Relaxed point defects in Y4AgS2 (Cmcm)

Each is one defect in a periodic cell, named by the atoms that it adds and removes. Nearby atoms may have rearranged, and its site needn't be the most stable one. Unless it was free, the lattice is the bulk crystal's, which may come from another functional.

One Ag vacancy (Ag9S20Y40), relaxed in r2SCAN:
69
Lattice="-9.7722 -6.4131 0 0 -12.8261 0 0 -25.6522 13.6564" pbc="T T T"
Y -7.824 -12.831 0.003
Y -3.916 -12.833 0.007
Y -5.856 -6.42 0.007
Y -1.948 -6.418 0.003
S -5.885 -14.597 0.827
S -1.948 -14.561 0.82
S -3.887 -8.184 0.827
S 0 -8.175 0.838
S -7.824 -8.148 0.82
Y -7.847 -16.355 1.649
Y -3.897 -16.307 1.633
Y -5.875 -9.894 1.633
Y -1.925 -9.942 1.649
Y 0 -3.472 1.648
Ag -7.789 -24.209 3.414
Y -3.902 -20.034 3.414
Y -7.904 -19.948 3.414
Ag -5.854 -17.809 3.414
Ag -1.984 -17.796 3.414
Y -5.87 -13.621 3.414
Y -1.868 -13.535 3.414
Ag -3.918 -11.396 3.414
Y 0 -7.15 3.414
Y -1.925 -22.769 5.179
Y -5.875 -22.72 5.195
Y -7.847 -16.355 5.179
Y -3.897 -16.307 5.195
Y 0 -16.299 5.18
S -5.885 -27.423 6.001
S -7.824 -20.974 6.008
S -3.887 -21.01 6.001
S 0 -21.002 5.991
S -1.948 -14.561 6.008
Y -7.824 -25.657 6.826
Y -3.916 -25.659 6.821
Y -5.856 -19.246 6.821
Y -1.948 -19.244 6.826
Y 0 -25.693 6.97
S -7.805 -30.313 7.646
S -5.865 -23.904 7.637
S -1.967 -23.9 7.646
S -3.907 -17.491 7.637
S 0 -17.486 7.634
Y 0 -22.161 8.445
Y -5.859 -28.568 8.458
Y -1.954 -28.574 8.456
Y -7.818 -22.161 8.456
Y -3.913 -22.155 8.458
Ag -5.863 -33.502 10.242
Y -7.801 -31.262 10.242
Y -3.897 -31.276 10.242
Y 0 -31.279 10.242
Ag -7.823 -27.1 10.242
Ag -3.909 -27.089 10.242
Ag 0 -27.068 10.242
Y -5.875 -24.863 10.242
Y -1.971 -24.849 10.242
Ag -1.949 -20.687 10.242
Y -7.818 -34.987 12.029
Y -3.913 -34.981 12.027
Y 0 -34.987 12.04
Y -5.859 -28.568 12.027
Y -1.954 -28.574 12.029
S -5.865 -36.73 12.848
S -1.967 -36.726 12.838
S -7.805 -30.313 12.838
S -3.907 -30.317 12.848
S 0 -30.312 12.851
Y 0 -25.693 13.515
